Relaxed point defects in MgSiO3 (R-3)

Each is one defect in a periodic cell, named by the atoms that it adds and removes. Nearby atoms may have rearranged, and its site needn't be the most stable one. Unless it was free, the lattice is the bulk crystal's, which may come from another functional.

F in place of one O atom (FMg16O47Si16, charge -1), loosely relaxed in r2SCAN:
80
Lattice="-4.7306 -8.1936 0 -9.4612 0 0 -4.7306 -2.7312 -9.0414" pbc="T T T"
Mg -9.52 -8.054 -8.789
Mg -14.225 -8.207 -8.655
Mg -11.828 -4.089 -8.724
Mg -7.075 -4.086 -8.662
O -8.796 -9.707 -8.389
O -13.258 -9.699 -7.781
O -16.027 -8.282 -7.76
O -11.243 -8.214 -7.803
O -13.352 -6.632 -7.785
O -8.616 -6.623 -7.769
O -10.893 -5.606 -7.795
O -6.171 -5.611 -7.77
O -13.588 -4.142 -7.831
O -8.854 -4.142 -7.774
O -10.949 -2.566 -7.827
O -6.272 -2.533 -7.768
Si -4.557 -2.506 -7.172
Si -11.835 -6.825 -6.919
Si -7.096 -6.847 -6.886
Si -9.462 -2.722 -6.921
Si -11.79 -9.567 -6.665
Si -9.453 -5.459 -6.66
Si -14.186 -5.4 -6.656
Si -16.609 -9.63 -6.602
O -15.029 -9.767 -5.805
O -10.255 -9.692 -5.818
O -12.412 -8.152 -5.794
O -15.113 -6.68 -5.791
O -10.385 -6.671 -5.782
O -12.652 -5.66 -5.801
O -7.938 -5.645 -5.778
O -10.057 -4.054 -5.781
O -8.014 -2.582 -5.784
O -7.691 -8.13 -5.742
O -5.236 -4.044 -5.746
Mg -14.196 -8.204 -4.906
Mg -9.447 -8.18 -4.854
Mg -7.042 -4.087 -4.923
F -12.424 -2.531 -4.948
Mg -11.765 -4.245 -4.784
Mg -11.819 -6.876 -4.182
Mg -7.081 -6.824 -4.159
Mg -9.453 -2.738 -4.18
Mg -4.736 -2.745 -4.212
O -6.177 -8.38 -3.288
O -10.879 -8.344 -3.278
O -13.595 -6.867 -3.325
O -6.25 -5.224 -3.314
O -8.547 -4.251 -3.256
O -3.782 -4.237 -3.252
O -6.516 -2.759 -3.29
O -8.619 -1.167 -3.304
O -8.85 -6.882 -3.243
O -10.97 -5.308 -3.233
O -3.894 -1.186 -3.191
O -11.1 -2.809 -3.076
Si -9.448 -5.479 -2.357
Si -4.733 -5.454 -2.437
Si -7.105 -1.355 -2.415
Si -2.348 -1.378 -2.344
Si -14.203 -8.176 -2.175
Si -7.105 -4.085 -2.171
Si -9.45 -8.21 -2.123
Si -11.811 -4.095 -2.093
O -5.42 -6.747 -1.431
O -12.66 -8.379 -1.344
O -10.048 -6.801 -1.255
O -12.766 -5.303 -1.288
O -8.006 -5.317 -1.271
O -5.58 -4.244 -1.302
O -7.704 -2.68 -1.292
O -5.675 -1.22 -1.264
O -7.937 -8.387 -1.23
O -10.304 -4.341 -1.198
O -2.952 -2.687 -1.204
O -10.375 -1.172 -1.231
Mg -11.867 -6.815 -0.37
Mg -9.462 -2.733 -0.357
Mg -4.729 -2.682 -0.354
Mg -7.079 -6.827 -0.344

F in place of one O atom (FMg16O47Si16, atomic moments summing to 0.6 μB), loosely relaxed in r2SCAN:
80
Lattice="-4.7306 -8.1936 0 -9.4612 0 0 -4.7306 -2.7312 -9.0414" pbc="T T T"
Mg -14.173 -8.198 -8.709
Mg -9.449 -8.202 -8.685
Mg -11.847 -4.089 -8.687
Mg -7.103 -4.102 -8.705
O -13.655 -4.215 -7.876
O -13.241 -9.706 -7.808
O -15.95 -8.214 -7.817
O -11.221 -8.229 -7.78
O -13.348 -6.659 -7.784
O -8.63 -6.627 -7.791
O -10.908 -5.593 -7.781
O -6.193 -5.626 -7.807
O -8.872 -4.134 -7.786
O -6.254 -2.528 -7.812
O -8.477 -9.695 -7.746
O -10.987 -2.536 -7.742
Si -4.777 -2.795 -6.979
Si -11.832 -6.821 -6.91
Si -7.11 -6.806 -6.919
Si -9.429 -2.714 -6.908
Si -16.476 -9.474 -6.696
Si -11.817 -9.54 -6.655
Si -14.214 -5.484 -6.684
Si -9.469 -5.448 -6.667
O -14.939 -9.672 -5.847
O -10.333 -9.73 -5.763
O -12.418 -8.13 -5.785
O -7.679 -8.122 -5.807
O -15.129 -6.698 -5.803
O -10.395 -6.66 -5.782
O -7.956 -5.652 -5.791
O -12.683 -5.639 -5.803
O -5.4 -4.132 -5.8
O -10.051 -4.026 -5.78
O -8.005 -2.584 -5.798
F -12.316 -2.324 -5.356
Mg -14.172 -8.158 -4.866
Mg -9.458 -8.185 -4.89
Mg -7.125 -4.106 -4.871
Mg -11.797 -4.149 -4.842
Mg -11.819 -6.845 -4.172
Mg -7.089 -6.828 -4.181
Mg -9.452 -2.709 -4.18
Mg -4.766 -2.735 -4.23
O -10.896 -8.343 -3.258
O -6.166 -8.342 -3.27
O -13.596 -6.866 -3.267
O -8.865 -6.879 -3.273
O -10.982 -5.281 -3.264
O -6.25 -5.273 -3.263
O -8.538 -4.243 -3.269
O -3.799 -4.225 -3.279
O -6.506 -2.78 -3.267
O -8.609 -1.162 -3.262
O -3.89 -1.187 -3.262
O -11.185 -2.788 -3.208
Si -9.457 -5.47 -2.392
Si -4.728 -5.452 -2.392
Si -7.093 -1.369 -2.384
Si -2.363 -1.369 -2.385
Si -14.191 -8.191 -2.14
Si -9.457 -8.205 -2.148
Si -11.819 -4.089 -2.134
Si -7.094 -4.098 -2.148
O -12.67 -8.383 -1.263
O -7.94 -8.388 -1.272
O -10.047 -6.792 -1.27
O -5.314 -6.779 -1.262
O -12.753 -5.309 -1.277
O -8.018 -5.32 -1.274
O -10.304 -4.312 -1.261
O -5.574 -4.289 -1.271
O -7.689 -2.69 -1.273
O -2.963 -2.686 -1.256
O -10.391 -1.21 -1.266
O -5.662 -1.22 -1.259
Mg -11.822 -6.82 -0.376
Mg -7.092 -6.828 -0.363
Mg -9.469 -2.745 -0.383
Mg -4.74 -2.732 -0.356

F in place of one O atom (FMg38O113Si38, charge +1), relaxed in r2SCAN:
190
Lattice="7.0959 9.5592 4.5207 11.8265 -1.3656 -4.5207 -4.7306 10.9248 -4.5207" pbc="T T T"
O 7.697 8.175 -7.768
O 5.519 9.747 -7.834
O 8.036 10.727 -7.673
Si 6.956 9.535 -6.998
Si 7.108 6.819 -6.656
Si 4.695 10.945 -6.66
Si 9.549 11.013 -6.722
O 8.869 4.154 -5.782
O 6.173 5.626 -5.776
O 10.898 5.62 -5.772
O 3.89 6.643 -5.785
O 8.621 6.652 -5.779
O 1.776 8.243 -5.78
O 6.538 8.281 -5.791
O 11.233 8.255 -5.78
O 3.814 9.708 -5.789
O 1.522 10.731 -5.781
O 6.278 10.699 -5.811
O 10.989 10.759 -5.793
O 4.144 12.337 -5.771
O 8.88 12.316 -5.792
O 6.171 13.794 -5.781
O 10.893 13.8 -5.795
O 8.613 14.818 -5.777
F 8.665 9.69 -5.623
Mg 7.093 4.101 -4.872
Mg 11.83 4.097 -4.875
Mg 0.002 8.192 -4.875
Mg 4.724 8.192 -4.869
Mg 2.364 12.291 -4.87
Mg 7.096 12.288 -4.875
Mg 11.84 12.311 -4.861
Mg 9.447 16.385 -4.874
Mg 9.525 8.112 -4.793
Mg 11.832 1.357 -4.159
Mg 9.459 5.432 -4.159
Mg 4.727 5.464 -4.164
Mg -2.357 9.56 -4.176
Mg 2.364 9.561 -4.168
Mg 11.841 9.572 -4.157
Mg 4.733 13.659 -4.161
Mg 9.466 13.66 -4.158
Mg 11.79 17.725 -4.209
Mg 7.06 9.544 -4.114
O 8.008 -0.133 -3.255
O 7.948 2.923 -3.258
O 12.674 2.916 -3.256
O 10.394 3.941 -3.259
O 5.662 3.952 -3.264
O 2.955 5.417 -3.261
O 7.69 5.417 -3.259
O 12.42 5.408 -3.254
O 0.844 7.026 -3.259
O 5.581 7.03 -3.27
O 3.289 8.049 -3.26
O 8.031 8.045 -3.26
O 12.747 8.045 -3.26
O -1.438 8.059 -3.253
O 0.59 9.52 -3.259
O 5.303 9.514 -3.262
O 10.064 9.505 -3.254
O 3.205 11.123 -3.259
O 7.95 11.108 -3.276
O 12.675 11.131 -3.261
O 0.921 12.15 -3.261
O 5.661 12.135 -3.27
O 10.392 12.146 -3.263
O -1.774 13.631 -3.298
O 2.956 13.614 -3.262
O 7.688 13.605 -3.264
O 12.425 13.624 -3.258
O 5.577 15.215 -3.258
O 10.314 15.224 -3.266
O 15.043 15.233 -3.258
O 8.024 16.239 -3.261
O 12.764 16.265 -3.252
O 10.047 17.71 -3.263
O 10.057 1.307 -3.249
O 10.306 7.001 -3.244
O -1.533 11.131 -3.238
Si 4.733 2.734 -2.391
Si 9.463 2.736 -2.379
Si 14.19 2.767 -2.387
Si -2.355 6.832 -2.381
Si 2.364 6.829 -2.385
Si 7.094 6.826 -2.379
Si 11.831 6.822 -2.374
Si 0.02 10.924 -2.378
Si 4.723 10.929 -2.379
Si 9.467 10.925 -2.381
Si 14.192 10.931 -2.384
Si 2.365 15.026 -2.383
Si 7.095 15.022 -2.382
Si 11.827 15.032 -2.382
Si 9.452 19.117 -2.385
Si 4.734 0.002 -2.14
Si 2.365 4.101 -2.139
Si 7.099 4.098 -2.138
Si 11.82 4.094 -2.135
Si 0.003 8.196 -2.138
Si 4.724 8.195 -2.135
Si 9.463 8.193 -2.113
Si 14.186 8.198 -2.141
Si 2.368 12.301 -2.138
Si 7.095 12.29 -2.14
Si 11.829 12.297 -2.134
Si 16.558 12.295 -2.138
Si 4.734 16.388 -2.134
Si 9.461 16.39 -2.139
O 4.151 1.415 -1.26
O 1.436 2.878 -1.251
O 6.174 2.878 -1.265
O -0.848 3.904 -1.255
O 3.887 3.906 -1.265
O 8.619 3.904 -1.259
O 1.773 5.511 -1.261
O 6.502 5.511 -1.263
O 11.236 5.503 -1.255
O 15.956 5.508 -1.267
O 3.802 6.977 -1.263
O 8.531 6.975 -1.255
O 13.264 6.974 -1.261
O 1.517 8.006 -1.262
O 6.25 8.006 -1.266
O 10.981 7.997 -1.252
O 15.705 8.002 -1.268
O 4.135 9.609 -1.259
O 8.868 9.607 -1.259
O 13.597 9.61 -1.263
O 1.438 11.079 -1.258
O 6.17 11.069 -1.269
O 10.901 11.074 -1.262
O 15.625 11.081 -1.261
O 3.887 12.104 -1.263
O 8.614 12.096 -1.27
O 13.346 12.105 -1.261
O 1.773 13.709 -1.262
O 6.504 13.702 -1.265
O 11.238 13.711 -1.261
O 3.802 15.174 -1.257
O 8.538 15.167 -1.263
O 1.515 16.196 -1.259
O 6.252 16.195 -1.257
O 4.14 17.803 -1.255
O 6.168 19.273 -1.253
Mg 2.386 1.361 -0.41
Mg 4.73 5.47 -0.357
Mg 2.367 9.562 -0.351
Mg 11.826 9.561 -0.351
Mg 16.539 9.567 -0.374
Mg 4.733 13.661 -0.352
Mg 9.461 13.655 -0.354
Mg 2.362 17.751 -0.365
Mg 9.461 5.463 -0.345
Mg 7.093 9.562 -0.347
Mg 4.754 2.746 0.33
Mg 2.361 6.837 0.345
Mg 14.183 10.935 0.346
Mg 7.096 6.828 0.354
Mg 11.825 6.828 0.357
Mg 4.727 10.93 0.351
Mg 9.458 10.926 0.352
Mg 2.375 15.028 0.353
Mg 7.099 15.022 0.352
O 5.574 4.296 1.259
O 3.29 5.329 1.257
O 8.024 5.319 1.265
O 5.322 6.787 1.259
O 10.055 6.783 1.266
O 3.207 8.391 1.255
O 7.939 8.388 1.266
O 12.666 8.387 1.263
O 5.655 9.42 1.264
O 10.384 9.417 1.268
O 2.952 10.883 1.257
O 7.688 10.881 1.272
O 12.419 10.879 1.258
O 5.576 12.483 1.266
O 10.306 12.483 1.262
O 3.295 13.517 1.261
O 8.022 13.51 1.267
O 5.327 14.98 1.265
Si 4.725 8.199 2.128
Si 9.46 8.193 2.138
Si 7.094 12.295 2.143
Si 4.735 5.467 2.377
Si 7.092 9.559 2.383
O 6.164 8.341 3.261
O 8.608 9.364 3.271
O 6.511 10.969 3.281

F in place of one O atom (FMg16O47Si16, charge +1), loosely relaxed in HSE06:
80
Lattice="-4.7306 -8.1936 0 -9.4612 0 0 -4.7306 -2.7312 -9.0414" pbc="T T T"
Mg -14.17 -8.175 -8.705
Mg -9.451 -8.205 -8.67
Mg -11.82 -4.095 -8.689
Mg -7.131 -4.117 -8.726
O -13.28 -9.693 -7.774
O -15.965 -8.206 -7.814
O -11.235 -8.243 -7.769
O -13.338 -6.616 -7.774
O -8.609 -6.627 -7.776
O -10.896 -5.606 -7.775
O -6.159 -5.58 -7.774
O -13.593 -4.113 -7.763
O -8.88 -4.137 -7.779
O -10.992 -2.518 -7.76
O -6.302 -2.536 -7.826
O -8.52 -9.753 -7.665
Si -4.864 -2.754 -6.986
Si -11.817 -6.818 -6.896
Si -7.094 -6.785 -6.902
Si -9.451 -2.733 -6.897
Si -16.47 -9.465 -6.733
Si -11.857 -9.534 -6.668
Si -14.177 -5.463 -6.664
Si -9.465 -5.456 -6.667
O -10.287 -9.787 -5.813
O -15.035 -9.731 -5.799
O -7.666 -8.159 -5.798
O -12.412 -8.14 -5.777
O -15.119 -6.665 -5.793
O -10.387 -6.674 -5.785
O -7.941 -5.653 -5.79
O -12.67 -5.647 -5.784
O -10.049 -4.038 -5.784
O -5.289 -4.013 -5.792
O -8.018 -2.576 -5.791
F -12.637 -2.601 -5.633
Mg -14.191 -8.178 -4.865
Mg -9.457 -8.197 -4.892
Mg -7.101 -4.099 -4.875
Mg -11.765 -4.183 -4.803
Mg -7.093 -6.828 -4.151
Mg -11.827 -6.86 -4.147
Mg -4.77 -2.753 -4.104
Mg -9.448 -2.725 -4.147
O -10.892 -8.362 -3.263
O -6.165 -8.348 -3.26
O -8.872 -6.887 -3.268
O -6.244 -5.266 -3.258
O -8.537 -4.257 -3.258
O -3.796 -4.255 -3.251
O -11.228 -2.793 -3.255
O -6.526 -2.785 -3.257
O -8.612 -1.166 -3.252
O -3.877 -1.188 -3.277
O -13.603 -6.877 -3.248
O -10.983 -5.292 -3.242
Si -9.457 -5.476 -2.385
Si -4.732 -5.469 -2.371
Si -7.099 -1.373 -2.374
Si -2.361 -1.375 -2.391
Si -9.459 -8.207 -2.155
Si -14.195 -8.198 -2.14
Si -11.825 -4.105 -2.124
Si -7.102 -4.102 -2.14
O -12.675 -8.395 -1.259
O -7.945 -8.403 -1.285
O -10.034 -6.794 -1.272
O -12.759 -5.319 -1.252
O -8.025 -5.319 -1.27
O -10.307 -4.302 -1.263
O -5.581 -4.302 -1.268
O -7.686 -2.689 -1.26
O -2.958 -2.693 -1.268
O -10.392 -1.222 -1.269
O -5.659 -1.224 -1.268
O -5.314 -6.79 -1.249
Mg -11.802 -6.837 -0.421
Mg -7.107 -6.835 -0.387
Mg -9.464 -2.733 -0.376
Mg -4.742 -2.746 -0.369

F in place of one O atom (FMg16O47Si16, atomic moments summing to 0.6 μB), loosely relaxed in HSE06:
80
Lattice="-4.7306 -8.1936 0 -9.4612 0 0 -4.7306 -2.7312 -9.0414" pbc="T T T"
Mg -14.172 -8.197 -8.7
Mg -9.449 -8.204 -8.673
Mg -11.846 -4.088 -8.678
Mg -7.104 -4.103 -8.697
O -13.659 -4.209 -7.867
O -13.234 -9.708 -7.807
O -15.955 -8.216 -7.817
O -11.226 -8.229 -7.777
O -13.348 -6.654 -7.781
O -8.63 -6.626 -7.787
O -10.905 -5.595 -7.779
O -6.191 -5.63 -7.804
O -8.873 -4.136 -7.782
O -6.252 -2.523 -7.809
O -8.472 -9.705 -7.736
O -10.979 -2.533 -7.744
Si -4.782 -2.795 -6.973
Si -11.832 -6.818 -6.907
Si -7.11 -6.807 -6.916
Si -9.427 -2.714 -6.907
Si -16.466 -9.477 -6.7
Si -11.819 -9.536 -6.657
Si -14.216 -5.483 -6.686
Si -9.47 -5.447 -6.67
O -14.928 -9.669 -5.855
O -10.339 -9.734 -5.764
O -12.415 -8.126 -5.789
O -7.674 -8.125 -5.813
O -15.132 -6.696 -5.808
O -10.399 -6.657 -5.786
O -7.958 -5.657 -5.794
O -12.686 -5.641 -5.807
O -5.404 -4.13 -5.807
O -10.045 -4.024 -5.783
O -8.005 -2.582 -5.802
F -12.312 -2.329 -5.378
Mg -14.171 -8.156 -4.874
Mg -9.458 -8.184 -4.9
Mg -7.129 -4.108 -4.879
Mg -11.795 -4.153 -4.849
Mg -11.82 -6.845 -4.161
Mg -7.089 -6.829 -4.172
Mg -9.454 -2.706 -4.172
Mg -4.771 -2.737 -4.218
O -10.895 -8.346 -3.254
O -6.164 -8.345 -3.267
O -13.601 -6.866 -3.262
O -8.87 -6.88 -3.271
O -10.981 -5.277 -3.26
O -6.25 -5.271 -3.257
O -8.537 -4.245 -3.265
O -3.797 -4.228 -3.274
O -6.513 -2.781 -3.264
O -8.608 -1.159 -3.258
O -3.889 -1.184 -3.26
O -11.19 -2.789 -3.206
Si -9.458 -5.47 -2.389
Si -4.728 -5.452 -2.387
Si -7.093 -1.369 -2.379
Si -2.363 -1.369 -2.381
Si -9.458 -8.205 -2.153
Si -7.095 -4.097 -2.151
Si -14.191 -8.192 -2.143
Si -11.819 -4.089 -2.136
O -12.673 -8.388 -1.264
O -7.941 -8.391 -1.276
O -10.042 -6.791 -1.273
O -5.309 -6.779 -1.263
O -12.755 -5.307 -1.279
O -8.021 -5.318 -1.278
O -10.305 -4.314 -1.264
O -5.576 -4.293 -1.273
O -7.685 -2.689 -1.274
O -2.958 -2.685 -1.258
O -10.394 -1.207 -1.268
O -5.664 -1.217 -1.264
Mg -11.821 -6.822 -0.387
Mg -7.092 -6.828 -0.375
Mg -9.468 -2.742 -0.39
Mg -4.74 -2.733 -0.366

F in place of one O atom (FMg16O47Si16, charge -1), relaxed in HSE06:
80
Lattice="-4.7306 -8.1936 0 -9.4612 0 0 -4.7306 -2.7312 -9.0414" pbc="T T T"
Mg -9.521 -8.052 -8.778
Mg -11.826 -4.088 -8.713
Mg -7.077 -4.086 -8.654
Mg -14.224 -8.203 -8.648
O -8.8 -9.71 -8.385
O -13.258 -9.699 -7.776
O -16.025 -8.277 -7.755
O -11.252 -8.215 -7.801
O -13.353 -6.622 -7.782
O -8.613 -6.619 -7.765
O -10.889 -5.608 -7.792
O -6.167 -5.609 -7.767
O -13.592 -4.134 -7.825
O -8.857 -4.143 -7.771
O -10.947 -2.562 -7.817
O -6.272 -2.529 -7.766
Si -4.561 -2.502 -7.166
Si -11.836 -6.824 -6.917
Si -7.093 -6.843 -6.883
Si -9.459 -2.724 -6.918
Si -11.793 -9.565 -6.668
Si -9.452 -5.46 -6.663
Si -14.188 -5.398 -6.656
Si -16.602 -9.623 -6.604
O -15.027 -9.767 -5.809
O -10.258 -9.693 -5.828
O -12.408 -8.149 -5.797
O -15.115 -6.679 -5.793
O -10.388 -6.669 -5.786
O -12.654 -5.664 -5.805
O -7.938 -5.65 -5.78
O -10.047 -4.054 -5.785
O -8.015 -2.58 -5.788
O -7.681 -8.129 -5.743
O -5.24 -4.048 -5.747
F -12.432 -2.545 -4.968
Mg -14.193 -8.201 -4.913
Mg -9.446 -8.181 -4.865
Mg -7.042 -4.089 -4.933
Mg -11.761 -4.251 -4.792
Mg -11.819 -6.88 -4.172
Mg -4.736 -2.752 -4.209
Mg -9.454 -2.739 -4.171
Mg -7.08 -6.823 -4.149
O -10.876 -8.351 -3.275
O -6.173 -8.383 -3.286
O -13.597 -6.868 -3.321
O -6.248 -5.222 -3.308
O -8.544 -4.252 -3.251
O -6.518 -2.762 -3.285
O -8.619 -1.165 -3.3
O -8.854 -6.882 -3.242
O -10.969 -5.303 -3.23
O -3.781 -4.242 -3.249
O -3.893 -1.185 -3.191
O -11.107 -2.808 -3.076
Si -9.449 -5.48 -2.354
Si -4.731 -5.455 -2.433
Si -7.105 -1.357 -2.41
Si -2.349 -1.378 -2.342
Si -14.203 -8.178 -2.18
Si -7.105 -4.086 -2.173
Si -9.449 -8.208 -2.127
Si -11.814 -4.095 -2.096
O -5.416 -6.748 -1.436
O -12.663 -8.383 -1.345
O -10.047 -6.799 -1.257
O -12.767 -5.301 -1.287
O -8.009 -5.316 -1.273
O -5.581 -4.252 -1.301
O -7.699 -2.68 -1.293
O -5.677 -1.216 -1.267
O -7.937 -8.391 -1.234
O -10.306 -4.343 -1.203
O -2.951 -2.685 -1.208
O -10.378 -1.171 -1.237
Mg -11.871 -6.813 -0.372
Mg -7.077 -6.828 -0.353
Mg -9.462 -2.732 -0.365
Mg -4.729 -2.682 -0.363
